Relaxed surfaces of Sr4Nb5O15 (C2/m)

Miller indices refer to the conventional cell with roughly a = 17.1 Å, b = 5.7 Å, c = 7.0 Å, beta = 105.8°. A slab's termination, or an adsorbate's site, needn't be the most stable one. Unless it was free, the lattice is the bulk crystal's, which may come from another functional.

A (40-1) slab with O added as an adsorbate (10 Nb, 31 O and 8 Sr atoms), relaxed in RPBE with the first 29 atoms held:
49
Lattice="5.7399 0 0 2.8699 14.3606 0 0 0 23.6393" pbc="T T F"
O 5.74 11.844 6.533
O 2.87 14.157 6.536
O 2.87 2.598 6.568
Sr 2.87 0.105 6.685
Sr 2.87 11.648 6.763
Nb 2.87 3.017 8.317
Nb 5.74 0.076 8.408
O 4.236 10.104 8.377
O 7.244 10.104 8.377
Nb 5.74 11.385 8.398
O 1.454 7.144 8.528
O 4.286 7.144 8.528
O 1.455 1.376 8.627
O 4.285 1.376 8.627
O 1.424 4.339 8.563
O 4.316 4.339 8.563
O 4.274 12.923 8.621
O 7.206 12.923 8.621
Nb 5.74 5.814 8.703
Nb 2.87 8.523 8.655
Sr 5.74 2.884 10.507
O 2.87 2.887 10.573
O 5.74 5.689 10.576
Sr 2.87 5.82 10.564
O 2.87 8.619 10.57
Sr 2.87 11.419 10.575
O 5.74 11.549 10.564
O 2.87 14.351 10.566
Sr 5.74 14.354 10.632
Nb 5.74 11.416 12.438
O 1.399 4.295 12.494
O 4.341 4.295 12.494
Nb 2.87 14.262 12.454
Nb 2.87 2.863 12.646
O 1.497 7.089 12.625
O 4.243 7.089 12.625
O 4.301 12.918 12.561
O 7.179 12.918 12.561
O 1.384 1.431 12.693
O 4.356 1.431 12.693
Nb 5.74 5.909 12.731
O 4.289 10.117 12.662
O 7.191 10.117 12.662
Nb 2.87 8.744 12.881
Sr 5.74 3.043 14.301
O 2.87 3.215 14.542
Sr 2.87 5.847 14.501
O 5.74 5.506 14.589
O 2.87 8.38 14.635

A (40-1) slab with O added as an adsorbate (10 Nb, 31 O and 8 Sr atoms), relaxed in RPBE with the first 28 atoms held:
49
Lattice="5.7399 0 0 2.8699 14.3606 0 0 0 23.6393" pbc="T T F"
O 5.74 5.456 6.515
O 2.87 3.141 6.588
Sr 5.74 3.008 6.826
Sr 2.87 5.586 6.762
Nb 5.74 5.899 8.399
O 1.505 7.132 8.406
O 4.235 7.132 8.406
O 1.392 1.428 8.489
O 4.348 1.428 8.489
Nb 2.87 2.815 8.52
O 4.283 10.101 8.526
O 7.197 10.101 8.526
O 1.423 4.309 8.615
O 4.317 4.309 8.615
Nb 2.87 8.74 8.631
O 4.299 12.918 8.565
O 7.181 12.918 8.565
Nb 5.74 11.426 8.669
Nb 2.87 14.245 8.675
Sr 5.74 14.354 10.507
O 2.87 2.887 10.566
Sr 5.74 2.884 10.632
O 5.74 5.689 10.564
Sr 2.87 5.82 10.575
O 2.87 8.619 10.57
Sr 2.87 11.419 10.564
O 5.74 11.549 10.576
O 2.87 14.351 10.573
Nb 5.717 5.82 12.422
O 1.397 1.436 12.514
O 7.36 12.849 12.483
O 4.48 13.068 12.485
O 4.249 1.3 12.559
O 4.315 4.328 12.565
O 1.415 4.356 12.579
O 4.271 7.128 12.641
O 7.173 10.119 12.637
O 7.162 7.129 12.666
O 4.187 10.25 12.669
Nb 5.724 11.385 12.742
Nb 5.743 0.031 12.776
Nb 2.838 3.009 12.833
Nb 2.83 8.504 12.87
Sr 2.817 0.096 14.471
Sr 2.756 11.371 14.539
O 2.857 2.605 14.577
O 2.857 8.849 14.623
O 5.83 11.815 14.576
O 2.94 14.094 14.619

A (40-1) slab with Cl added as an adsorbate (1 Cl, 10 Nb, 30 O and 8 Sr atoms), relaxed in RPBE with the first 29 atoms held:
49
Lattice="5.7399 0 0 2.8699 14.3606 0 0 0 23.6393" pbc="T T F"
O 5.74 11.844 6.533
O 2.87 14.157 6.536
O 2.87 2.598 6.568
Sr 2.87 0.105 6.685
Sr 2.87 11.648 6.763
Nb 2.87 3.017 8.317
Nb 5.74 0.076 8.408
O 4.236 10.104 8.377
O 7.244 10.104 8.377
Nb 5.74 11.385 8.398
O 1.454 7.144 8.528
O 4.286 7.144 8.528
O 1.455 1.376 8.627
O 4.285 1.376 8.627
O 1.424 4.339 8.563
O 4.316 4.339 8.563
O 4.274 12.923 8.621
O 7.206 12.923 8.621
Nb 5.74 5.814 8.703
Nb 2.87 8.523 8.655
Sr 5.74 2.884 10.507
O 2.87 2.887 10.573
O 5.74 5.689 10.576
Sr 2.87 5.82 10.564
O 2.87 8.619 10.57
Sr 2.87 11.419 10.575
O 5.74 11.549 10.564
O 2.87 14.351 10.566
Sr 5.74 14.354 10.632
Nb 5.745 11.423 12.449
O 1.406 1.447 12.54
O 1.42 4.338 12.485
O 4.304 4.33 12.529
Nb 2.876 8.721 12.498
O 4.3 12.902 12.505
O 7.182 12.907 12.505
Nb 2.876 14.235 12.531
O 4.351 1.462 12.556
Nb 2.884 2.806 12.594
O 4.292 10.085 12.604
O 7.203 10.09 12.602
Nb 5.75 5.861 12.788
O 1.508 7.135 12.775
O 4.239 7.132 12.776
Sr 5.817 2.85 14.402
Sr 2.875 5.557 14.39
O 2.787 3.132 14.499
O 5.754 5.424 14.639
Cl 5.741 0.039 15.129

A (40-1) slab with Cl added as an adsorbate (1 Cl, 10 Nb, 30 O and 8 Sr atoms), relaxed in RPBE with the first 28 atoms held:
49
Lattice="5.7399 0 0 2.8699 14.3606 0 0 0 23.6393" pbc="T T F"
O 5.74 5.456 6.515
O 2.87 3.141 6.588
Sr 5.74 3.008 6.826
Sr 2.87 5.586 6.762
Nb 5.74 5.899 8.399
O 1.505 7.132 8.406
O 4.235 7.132 8.406
O 1.392 1.428 8.489
O 4.348 1.428 8.489
Nb 2.87 2.815 8.52
O 4.283 10.101 8.526
O 7.197 10.101 8.526
O 1.423 4.309 8.615
O 4.317 4.309 8.615
Nb 2.87 8.74 8.631
O 4.299 12.918 8.565
O 7.181 12.918 8.565
Nb 5.74 11.426 8.669
Nb 2.87 14.245 8.675
Sr 5.74 14.354 10.507
O 2.87 2.887 10.566
Sr 5.74 2.884 10.632
O 5.74 5.689 10.564
Sr 2.87 5.82 10.575
O 2.87 8.619 10.57
Sr 2.87 11.419 10.564
O 5.74 11.549 10.576
O 2.87 14.351 10.573
Nb 5.744 5.859 12.431
O 1.458 1.359 12.531
O 4.3 1.382 12.519
O 4.249 12.932 12.476
O 7.156 12.974 12.489
O 1.427 4.338 12.571
O 4.318 4.343 12.576
O 1.451 7.154 12.561
O 4.295 7.153 12.555
Nb 2.877 8.555 12.573
O 4.25 10.144 12.668
O 7.254 10.167 12.676
Nb 5.747 11.402 12.732
Nb 5.743 0.05 12.773
Nb 2.877 3.038 12.834
Sr 2.893 0.117 14.482
Sr 2.921 11.46 14.522
O 2.875 2.605 14.572
O 5.7 11.858 14.567
O 2.856 14.119 14.617
Cl 2.874 8.639 15.161

A (30-1) slab (25 Nb, 75 O and 20 Sr atoms), relaxed in r2SCAN:
120
Lattice="5.6653 0 0 0 23.0181 0 0 0 27.7222" pbc="T T F"
O 0.155 16.85 7.42
O 4.027 14.147 7.992
O 5.586 3.509 8.075
Nb 5.614 15.183 8.082
Sr 2.914 3.779 8.201
O 1.411 14.014 8.336
O 2.994 1.365 8.434
Sr 5.615 1.066 8.59
Nb 2.877 12.536 8.585
O 4.348 11.28 8.685
O 1.475 11.228 8.867
O 5.583 21.304 8.889
Nb 0.01 9.779 9.099
O 1.458 8.465 9.242
O 4.209 8.477 9.173
Sr 5.608 18.65 9.153
O 1.527 5.575 9.417
O 4.193 5.584 9.476
O 3.118 18.219 9.467
Nb 2.852 7.119 9.569
Nb 0.029 4.347 9.808
O 5.452 15.62 9.929
O 1.467 2.876 10.214
Sr 2.849 15.71 10.156
Nb 2.85 1.393 10.342
O 4.252 2.891 10.344
O 3.018 12.956 10.462
O 1.394 0.073 10.557
Sr 0.047 12.831 10.592
O 4.312 0.087 10.706
Nb 0.022 21.58 10.688
Sr 2.846 10.059 11.012
O 5.582 10.188 10.961
O 1.411 20.174 10.995
Nb 2.854 18.809 11.233
O 4.301 20.217 11.212
O 2.89 7.305 11.426
O 1.365 17.439 11.425
O 0.064 4.632 11.831
O 4.279 17.461 11.763
Sr 2.867 4.579 11.897
O 1.408 14.603 12.019
Nb 0.004 16.074 11.973
O 2.768 1.683 12.347
O 4.317 14.625 12.255
Sr 0.029 1.821 12.351
Nb 2.861 13.296 12.492
O 1.449 11.848 12.569
Sr 2.851 21.947 12.713
O 4.282 11.886 12.779
O 0.168 21.942 12.801
Nb 0.031 10.432 12.967
O 1.484 9.108 13.143
Sr 0.028 19.175 13.238
O 4.248 9.122 13.277
O 2.684 19.276 13.276
Nb 2.858 7.675 13.419
O 1.479 6.265 13.742
O 4.247 6.272 13.786
O 4.247 3.502 13.936
Nb 0.038 4.887 13.861
O 0.21 16.396 13.861
O 1.479 3.509 13.98
Nb 2.858 2.099 14.303
O 4.248 0.652 14.445
O 2.684 13.516 14.446
Sr 0.028 13.616 14.484
O 1.484 0.665 14.579
Nb 0.031 22.36 14.755
O 0.168 10.85 14.921
O 4.282 20.906 14.943
Sr 2.851 10.845 15.009
Nb 2.861 19.495 15.23
O 1.449 20.944 15.153
Sr 0.029 7.953 15.371
O 2.768 8.09 15.375
O 4.317 18.167 15.467
Nb 0.004 16.717 15.749
O 1.408 18.188 15.703
Sr 2.867 5.195 15.825
O 0.064 5.142 15.891
O 4.279 15.331 15.959
O 2.89 2.469 16.296
O 1.365 15.353 16.297
O 4.301 12.574 16.51
Nb 2.854 13.983 16.489
O 1.411 12.618 16.727
Sr 2.846 22.733 16.71
O 5.582 22.604 16.761
O 4.312 9.686 17.016
Nb 0.022 11.211 17.034
Sr 0.047 19.961 17.13
O 1.394 9.7 17.165
O 3.018 19.835 17.26
O 4.252 6.883 17.378
Nb 2.85 8.381 17.381
O 1.467 6.898 17.508
Sr 2.849 17.082 17.567
O 5.452 17.171 17.793
Nb 0.029 5.427 17.914
Nb 2.852 2.654 18.154
O 4.193 4.19 18.246
O 1.527 4.199 18.305
O 3.118 14.573 18.255
O 1.458 1.309 18.48
O 4.209 1.296 18.549
Sr 5.608 14.142 18.569
Nb 0.01 23.013 18.623
O 5.583 11.488 18.833
O 1.475 21.563 18.856
O 4.348 21.512 19.037
Sr 5.615 8.708 19.132
Nb 2.877 20.256 19.138
O 2.994 8.409 19.288
O 1.411 18.777 19.386
Sr 2.914 5.995 19.521
O 5.586 6.265 19.647
Nb 5.614 17.609 19.64
O 4.027 18.644 19.73
O 0.155 15.942 20.302

A (310) slab (15 Nb, 45 O and 12 Sr atoms), relaxed in r2SCAN with the first 28 atoms held:
72
Lattice="6.9408 0 0 -2.308 11.7902 0 0 0 26.7972" pbc="T T F"
O 5.73 5.252 11.228
O 1.189 11.115 11.243
Nb 4.633 3.624 11.627
O 3.479 9.519 11.627
O 3.536 1.995 12.027
O -1.172 7.923 12.011
Nb 2.312 0.472 12.437
Sr 5.834 0.476 12.44
O 1.148 6.424 12.447
O -1.131 10.621 12.724
O 3.52 4.784 12.833
O 5.73 3.161 13.239
Sr 1.142 9.099 13.233
Nb 4.655 9.083 13.217
O 1.162 1.582 13.591
O 3.479 7.477 13.591
O 3.536 0.003 13.943
Sr -1.125 5.856 13.948
Nb 2.303 5.872 13.965
O 3.437 10.171 14.348
O 1.148 4.334 14.458
Nb 0.013 2.692 14.744
Sr 3.431 2.689 14.741
O -1.131 8.53 14.735
O 5.73 1.169 15.155
O 1.189 7.031 15.17
O 3.479 5.436 15.554
Nb 2.325 11.331 15.554
O 1.632 4.734 7.053
O 4.394 5.462 7.379
Sr -0.519 4.241 7.928
Nb 4.299 7.281 8.02
O 5.386 1.975 8.112
Nb 2.713 5.035 8.444
O 1.14 2.222 8.48
O 0.896 10.611 8.718
O 3.37 8.728 8.868
Sr 3.238 1.402 9.286
Nb 6.666 1.369 9.291
O -1.2 7.276 9.296
O 3.621 11.363 9.58
O 1.332 5.72 9.668
O 3.657 3.924 9.859
Nb 2.139 9.984 9.882
Sr -1.223 9.922 10.126
O 1.131 8.43 10.557
O 5.893 2.359 10.695
O 1.184 0.682 10.779
Nb 0.016 6.737 10.804
Sr 3.416 6.927 11.056
O 5.785 3.785 15.854
O 1.121 9.77 15.98
O 1.18 2.184 16.375
Sr 3.501 7.898 16.366
Nb 0.066 8.094 16.379
O -1.08 6.485 16.638
O 3.56 10.677 17.068
O 3.797 0.533 17.33
O 3.626 3.222 17.298
Nb 4.701 4.97 17.287
Nb 2.31 1.842 17.845
Sr 5.907 1.998 17.769
O 1.323 7.806 17.787
O -1.137 9.05 17.807
Sr 1.238 5.214 17.925
O 3.528 6.02 18.204
O 5.945 4.317 18.497
Nb 4.739 10.451 18.485
O 1.182 0.211 18.552
Sr 1.345 10.135 18.575
O 1.633 2.884 19.123
O 3.513 10.196 19.785

A (11-2) slab (20 Nb, 60 O and 16 Sr atoms), relaxed in r2SCAN with the first 35 atoms held:
96
Lattice="8.9525 0 0 -3.578 12.152 0 0 0 26.9885" pbc="T T F"
O -0.022 4.657 11.501
O -1.698 10.699 11.549
Nb -1.806 8.735 11.818
Sr 4.427 2.649 11.853
O 2.641 8.67 11.868
O 0.002 0.658 12.131
O -1.787 6.734 12.131
Nb 7.184 4.734 12.444
O 2.736 4.798 12.394
Sr 0.951 10.82 12.409
O 7.076 2.769 12.713
O 5.4 8.812 12.761
O 2.754 0.738 12.991
Nb 7.196 0.779 13.014
Sr 0.922 6.829 13.059
O 5.369 4.9 13.292
O 3.559 10.97 13.38
O -0.891 8.979 13.608
Nb 3.585 8.979 13.608
O 3.611 6.988 13.836
O 5.379 0.906 13.924
Nb 3.552 5.027 14.202
O -0.959 5.068 14.225
Sr -2.704 11.129 14.158
O 3.672 3.037 14.503
O 1.77 9.146 14.455
O 8.012 1.008 14.822
Nb 3.564 1.072 14.772
Sr 6.219 7.138 14.807
O 1.794 5.148 15.085
O 0.005 11.224 15.085
O 4.529 9.288 15.349
Sr 6.321 3.157 15.363
Nb 0.024 9.223 15.398
O -0.084 7.259 15.667
O 5.824 9.885 7.506
O 4.114 0.09 7.957
O 7.104 4.053 8.136
Nb 5.18 11.615 8.135
O 7.157 0.329 8.504
Sr 2.709 2.118 8.48
O 5.55 6.34 8.477
O 0.524 8.185 8.55
Nb 5.24 8.263 8.493
Nb 5.498 4.349 8.922
Sr -0.702 10.301 8.874
O 0.882 4.022 8.99
O 5.221 2.32 9.224
Sr -0.653 6.107 9.175
O 3.531 8.225 9.169
O 1.033 0.234 9.278
Nb 5.299 0.287 9.382
O 3.567 4.422 9.66
O 1.706 10.457 9.764
Sr 8.014 2.424 10.016
O 6.412 8.445 9.959
Nb 1.696 8.474 9.99
O 1.718 6.474 10.428
O 3.606 0.403 10.478
Nb 1.776 4.489 10.578
O 6.189 4.533 10.688
O 1.88 2.467 10.886
O 0.05 8.657 11.105
O 6.205 0.617 11.246
Nb 1.798 0.523 11.344
Sr 4.362 6.617 11.32
O 1.823 1.157 15.733
O 4.598 5.237 15.943
Sr 2.812 11.345 15.879
Nb 0.042 5.294 16.007
O -0.209 3.281 16.236
O -1.812 9.285 16.154
O 4.584 1.296 16.524
Nb 0.025 1.325 16.591
O 5.473 11.478 16.803
O 7.205 5.485 16.944
O 0.892 9.531 17.201
Nb 5.509 9.524 17.305
Sr 2.587 3.626 17.462
O 7.185 1.326 17.557
O 5.564 7.521 17.585
Nb 5.238 5.599 17.709
O 0.731 5.292 17.8
O 5.68 3.538 17.979
O 3.674 9.712 18.145
O 0.89 1.843 18.229
Sr -1.139 11.998 18.157
Nb 5.261 1.611 18.261
Sr -0.728 7.721 18.268
Sr -0.838 3.609 18.63
O 3.806 5.367 18.734
O -2.247 9.829 18.677
Nb 1.894 9.883 18.758
O 1.512 11.746 18.799
O 3.672 1.916 19.09
O 1.01 8.776 19.851

A (021) slab (20 Nb, 60 O and 16 Sr atoms), relaxed in r2SCAN with the first 42 atoms held:
96
Lattice="9.8124 0 0 1.6228 12.5589 0 0 0 26.8403" pbc="T T F"
O 9.755 9.513 11.317
Sr 4.844 9.594 11.33
O 4.017 3.251 11.38
O 9.046 3.285 11.371
Nb 8.177 1.489 11.612
O 4.147 12.286 11.844
Sr 3.32 5.943 11.894
O 8.222 6.024 11.907
O 8.931 12.252 11.852
Nb 8.199 10.429 12.143
Sr 1.605 2.294 12.398
O 6.54 2.289 12.446
O 2.465 8.55 12.383
O 7.331 8.632 12.384
Nb 6.511 6.788 12.653
O 0.814 5.001 12.916
O 5.721 5.001 12.916
O 6.532 11.281 12.916
Nb 4.93 3.215 13.178
O 4.11 1.37 13.447
O 8.976 1.452 13.449
O 4.901 7.714 13.385
Sr 9.836 7.708 13.433
Nb 4.866 12.133 13.688
O 3.219 3.978 13.925
Sr 8.121 4.059 13.937
O 4.133 10.309 13.979
O 8.917 10.275 13.988
Nb 3.264 8.513 14.22
Sr 6.597 0.409 14.502
O 1.687 0.489 14.514
O 2.396 6.717 14.46
O 7.424 6.751 14.451
Nb 1.663 4.894 14.751
O 5.742 3.015 14.99
O 0.796 3.097 14.992
Sr 6.505 9.318 15.006
O 1.627 9.313 15.054
Nb 9.788 1.253 15.261
O 9.809 5.746 15.523
O 5.714 12.025 15.523
O 10.621 12.025 15.523
O 7.829 11.23 7.646
O 2.044 3.744 7.978
O 0.516 0.162 8.43
Sr 1.516 6.237 8.416
O 6.107 8.55 8.472
Nb 6.472 10.485 8.541
Sr 9.673 2.57 8.875
O 10.414 8.579 8.886
Nb 4.888 7.077 9.109
O 9.262 5.31 9.243
O 4.95 11.437 9.212
Sr 9.843 11.569 9.215
O 3.941 5.339 9.281
Nb 3.079 3.513 9.494
O 3.299 7.989 9.609
O 7.574 1.399 9.781
O 2.624 1.591 9.762
Sr 8.274 7.813 9.931
Nb 3.203 12.408 9.915
O 2.387 10.6 10.245
O 7.313 10.45 10.269
O 1.658 4.186 10.535
Nb 1.615 8.816 10.499
O 5.809 6.927 10.773
O 0.149 0.778 10.937
O 0.948 6.878 10.921
Sr 4.869 0.728 10.974
Nb 9.755 5.119 11.094
Nb 9.85 10.266 15.914
O 8.169 2.198 15.984
O 4.117 8.364 16.045
Sr 3.205 1.979 16.118
O 9.017 8.309 16.112
Nb 8.025 6.608 16.279
O 8.168 11.088 16.461
O 2.412 4.669 16.605
Nb 6.449 2.953 16.752
O 7.553 4.691 16.807
O 5.81 1.148 17.014
O 0.869 1.379 17.005
Sr 1.711 7.788 17.099
O 6.597 7.37 17.273
Nb 6.474 11.889 17.265
O 5.864 10.033 17.446
Sr 9.963 3.681 17.476
O 10.714 10.063 17.533
Sr 2.915 11.504 17.592
O 4.804 3.604 17.709
Nb 4.851 8.391 17.788
O 3.444 0.116 18.132
Nb 3.397 4.798 18.227
O 3.808 6.627 18.289
O 3.537 9.297 18.647
O 2.023 4.212 19.225

A (11-1) slab (15 Nb, 45 O and 12 Sr atoms), relaxed in r2SCAN with the first 28 atoms held:
72
Lattice="8.9525 0 0 3.5819 8.2122 0 0 0 28.0901" pbc="T T F"
O 7.168 3.692 11.648
Nb 8.973 7.796 11.643
O 4.526 7.874 11.621
O 5.372 1.563 12.071
Nb 5.354 3.542 12.499
O 9.801 3.465 12.522
O 7.159 7.646 12.495
Sr 8.082 1.318 12.971
O 5.461 5.472 12.955
O 3.607 3.275 13.406
Nb 5.341 7.438 13.389
O 9.783 7.468 13.426
O 1.818 1.187 13.753
Sr 8.111 5.275 13.8
Nb 1.793 3.126 14.257
O 6.269 3.126 14.257
O 3.583 7.232 14.257
Sr 4.427 0.977 14.714
O 10.719 5.066 14.76
O 8.93 2.978 15.107
O 6.336 6.997 15.088
Nb 10.778 7.027 15.124
Sr 4.456 4.934 15.543
O 7.076 0.781 15.559
Nb 7.184 2.71 16.015
O 2.736 2.788 15.992
O 8.961 6.819 16.019
O 7.165 4.69 16.442
O 8.038 7.747 7.111
O 5.174 4.532 8.132
O 7.665 0.421 8.34
Nb 3.47 0.457 8.288
O 3.738 2.3 8.542
Sr 9.727 6.508 8.624
Sr 6.517 2.542 8.94
O 5.325 8.177 8.889
Nb 3.655 4.353 9.105
O 7.956 4.519 9.164
O 3.366 6.254 9.355
O 10.663 4.065 9.627
Nb 8.785 0.017 9.762
O 7.984 8.083 9.83
O 8.949 1.948 10.321
Sr 6.182 6.041 10.385
O 4.464 3.913 10.738
Nb 8.966 3.938 10.664
O 10.734 8.036 10.832
O 8.929 5.862 11.225
Sr 2.574 1.818 11.314
Nb 7.105 6.636 16.799
O 5.401 2.51 16.946
O 11.562 6.557 16.959
Sr 9.986 4.366 17.12
O 3.611 0.36 17.291
O 5.343 6.446 17.636
O 8.17 2.419 17.744
Nb 3.555 2.307 17.839
Sr 6.243 0.174 18.194
O 3.626 4.281 18.227
Nb 3.738 6.213 18.746
O 1.797 2.206 18.781
O 8.001 6.347 18.837
O 0.216 0.013 19.222
O 4.41 1.7 19.432
Nb 8.822 1.901 19.4
O 10.801 6.207 19.673
Sr 6.263 8.025 19.716
Sr 5.848 3.631 19.752
Nb 9.14 5.483 20.038
O 7.154 1.577 20.104
O 4.868 5.854 20.176
O 8.734 3.696 20.453

A (110) slab (10 Nb, 30 O and 8 Sr atoms), relaxed in r2SCAN with the first 19 atoms held:
48
Lattice="6.9408 0 0 -2.308 8.6498 0 0 0 27.2102" pbc="T T F"
O 3.497 0.934 11.51
O -1.211 5.259 11.546
Nb 2.312 2.499 12.052
Sr 5.834 2.503 12.053
O 1.148 6.857 12.1
O 1.162 4.012 12.576
O 3.479 8.337 12.576
O 1.177 1.167 13.053
Nb 0.013 5.524 13.1
Sr 3.431 5.52 13.099
O 3.536 2.765 13.607
O -1.172 7.089 13.643
Nb 0.022 0.02 14.191
Sr 3.45 0.042 14.198
O 5.73 4.354 14.157
O 5.745 1.503 14.705
O 1.148 5.952 14.711
Nb 4.633 3.084 15.253
O 3.479 7.409 15.253
O 1.307 2.282 7.629
Sr 3.698 1.613 8.808
Nb 0.994 3.456 8.897
O 2.681 4.337 8.86
O -0.915 4.101 8.985
O 0.947 7.989 9.479
Nb 4.469 4.885 9.947
O 5.639 0.721 10.002
O 1.089 2.256 10.376
O 3.651 6.574 10.359
Nb 2.279 8.029 10.813
O 3.72 3.529 11.02
Sr -1.16 8.079 10.989
O 3.546 4.638 15.833
O 1.113 0.133 15.936
O 3.436 1.705 16.124
Sr -1.152 6.226 16.124
Nb 2.378 6.149 16.411
O 5.76 3.374 16.99
O 1.14 7.726 17.019
Sr 5.759 0.412 17.333
Nb 2.486 0.75 17.439
O 1.399 4.785 17.693
O 3.729 6.515 17.751
O 0.826 1.631 18.306
Nb 0.183 3.46 18.286
Sr 3.842 4.029 18.568
O 3.637 1.49 18.697
O -0.843 3.98 19.653

A (112) slab (20 Nb, 60 O and 16 Sr atoms), relaxed in r2SCAN with the first 37 atoms held:
96
Lattice="8.9525 0 0 -1.7956 13.1655 0 0 0 26.2549" pbc="T T F"
O 4.519 12.195 11.141
Sr 0.944 5.623 11.196
Nb 0.014 12.179 11.22
O 7.152 11.345 11.445
O 3.552 4.686 11.49
Sr 6.241 3.918 11.69
O 0.824 10.433 11.705
Nb 5.334 10.472 11.732
O -0.002 3.043 12.013
O 3.576 9.626 12.013
Sr 2.707 2.169 12.337
Nb 1.819 8.78 12.295
O 6.329 8.82 12.321
O 5.396 1.401 12.537
O 0.001 7.908 12.582
Sr 8.005 0.463 12.831
Nb 7.139 7.073 12.807
O 2.634 7.057 12.886
O -0.094 12.804 13.102
O 5.393 6.193 13.153
Nb 3.578 5.359 13.377
O 8.054 5.359 13.377
O 1.763 4.525 13.6
O 5.454 11.079 13.652
Nb 0.017 3.645 13.947
O 4.522 3.661 13.867
Sr -0.849 10.255 13.922
O 7.155 2.81 14.172
O 1.76 9.317 14.216
O 0.827 1.898 14.432
Sr 4.449 8.549 14.416
Nb 5.337 1.938 14.459
O 3.58 1.092 14.74
O 7.158 7.675 14.74
Nb 1.822 0.246 15.021
O 6.332 0.285 15.048
Sr 0.915 6.8 15.064
O 5.814 10.496 7.17
O 3.449 8.651 8.096
Nb 5.294 9.045 8.083
O 0.786 9.139 8.162
O 6.526 7.61 8.344
O 0.216 1.429 8.391
Nb 1.716 7.629 8.568
Sr 2.65 0.918 8.73
O 0.056 6.573 8.834
O 3.37 13.042 8.847
O 2.712 5.812 8.909
Sr 6.235 12.417 8.872
Nb 7.202 5.843 9.108
O 5.42 4.954 9.274
O -0.048 11.807 9.328
O 8.052 4.12 9.6
Nb 3.613 4.302 9.643
Sr 2.5 10.755 9.559
O 1.857 3.268 9.766
O 5.444 9.888 9.782
Nb 0.01 2.402 9.969
O 4.423 2.429 10.037
Sr -0.882 9.046 10.083
O 7.186 1.531 10.384
O 1.774 8.088 10.411
Nb 5.382 0.703 10.546
O 0.956 0.824 10.855
O 7.209 6.449 10.903
O 1.757 13.094 10.972
O 7.164 12.498 15.212
O 3.579 6.044 15.27
Sr 6.363 5.272 15.394
O 0.863 11.634 15.484
Nb 5.371 11.713 15.535
O -0.096 4.277 15.846
O 3.619 10.799 15.837
O 6.222 9.922 15.958
Nb 1.784 9.98 16.162
O -0.037 9.166 16.365
O 5.24 2.446 16.553
O 2.775 8.278 16.749
Sr 8.342 1.627 16.808
Nb 7.152 8.277 16.817
O 1.688 0.536 16.909
Sr 2.612 13.075 16.916
O 5.329 7.414 16.954
Nb 3.561 6.434 17.14
O 8.035 6.597 17.185
O 1.724 5.756 17.351
O 5.486 12.203 17.436
Sr -0.841 11.353 17.588
Nb 0.053 4.834 17.66
Nb 5.19 3.769 17.939
O 6.928 4.253 17.932
O 1.862 10.863 17.86
Sr 4.531 9.841 18.022
O 0.387 3.252 18.429
O 6.938 9.252 18.385
O 4.099 5.205 18.57

A (001) slab (20 Nb, 60 O and 16 Sr atoms), relaxed in r2SCAN with the first 34 atoms held:
96
Lattice="8.9525 0 0 -3.5851 10.7484 0 0 0 28.7592" pbc="T T F"
Sr 4.424 1.476 12.366
O 3.574 4.178 12.401
Sr 2.631 6.85 12.366
O 1.781 9.552 12.401
Nb 5.388 4.783 13.019
Nb 3.595 10.157 13.019
O 1.815 2.135 13.095
O 0.941 4.757 13.095
O 0.023 7.509 13.095
O -0.852 10.131 13.095
Sr -0.874 2.695 13.657
Sr -2.666 8.069 13.657
O 7.135 5.366 13.764
O 5.342 10.74 13.764
Nb 1.789 0.597 14.38
O 6.266 0.597 14.38
O 5.369 3.284 14.38
Nb -0.003 5.971 14.38
O 4.473 5.971 14.38
O 3.577 8.658 14.38
O 3.604 1.202 14.995
O 1.812 6.576 14.995
Sr 2.66 3.873 15.102
Sr 0.868 9.248 15.102
O 0.846 1.811 15.664
Nb 5.351 1.785 15.741
O -0.029 4.433 15.664
O -0.947 7.185 15.664
Nb 3.558 7.159 15.741
O -1.821 9.807 15.664
O 7.165 2.39 16.358
Sr 6.315 5.092 16.393
O 5.372 7.764 16.358
Sr 4.522 10.467 16.393
O 1.889 1.477 7.835
O 0.687 6.339 7.917
O 0.375 10.338 8.075
O 3.059 5.069 8.191
Nb 0.547 0.206 8.304
Sr 0.792 3.686 8.489
Sr -0.803 8.072 8.478
O -3.019 9.16 8.743
O 7.316 3.581 8.912
Nb 2.142 6.403 9.041
Nb 3.476 1.021 9.118
O 6.189 6.534 9.113
O 8.076 0.924 9.181
Sr 5.003 4.435 9.46
O 3.563 7.652 9.457
O 5.251 1.771 9.583
Sr 2.593 9.951 9.804
O 2.697 2.633 10.229
Nb 5.469 7.724 10.29
O 0.961 8 10.258
Nb 7.217 2.44 10.36
O 1.767 5.279 10.518
O -0.016 10.654 10.644
O 0 2.969 11.056
O -1.802 8.328 11.085
O 6.226 3.548 11.648
O 6.985 0.919 11.73
Nb 1.797 3.563 11.736
O 5.183 6.318 11.668
Nb -0.035 8.931 11.725
O 4.395 8.96 11.671
Nb 0.012 2.981 17.049
Nb -1.751 8.352 17.023
O 5.423 0.295 17.056
O 4.567 3.07 17.053
O 3.679 5.68 17.077
O 2.844 8.465 17.095
O 0.013 8.94 17.618
O 1.823 3.527 17.723
O -0.99 4.371 18.117
O -2.722 9.758 18.217
Nb 3.577 4.067 18.445
Nb 1.643 9.668 18.432
O -0.205 1.642 18.526
O -1.953 7.096 18.553
Sr 4.351 7.276 18.986
O 5.453 4.924 19.129
Sr 6.07 2.062 19.234
O 3.408 10.403 19.227
O 3.736 2.774 19.716
Nb -1.614 5.252 19.667
O 1.686 7.962 19.672
Nb 5.278 10.463 19.696
O 0.745 10.558 19.727
O 2.487 5.172 19.909
Sr 1.221 2.818 20.227
Sr -1.042 8.965 20.331
Nb 1.206 6.413 20.489
O 5.379 8.829 20.546
O 7.663 3.759 20.664
O 1.031 0.578 20.869
O -0.64 6.513 20.984
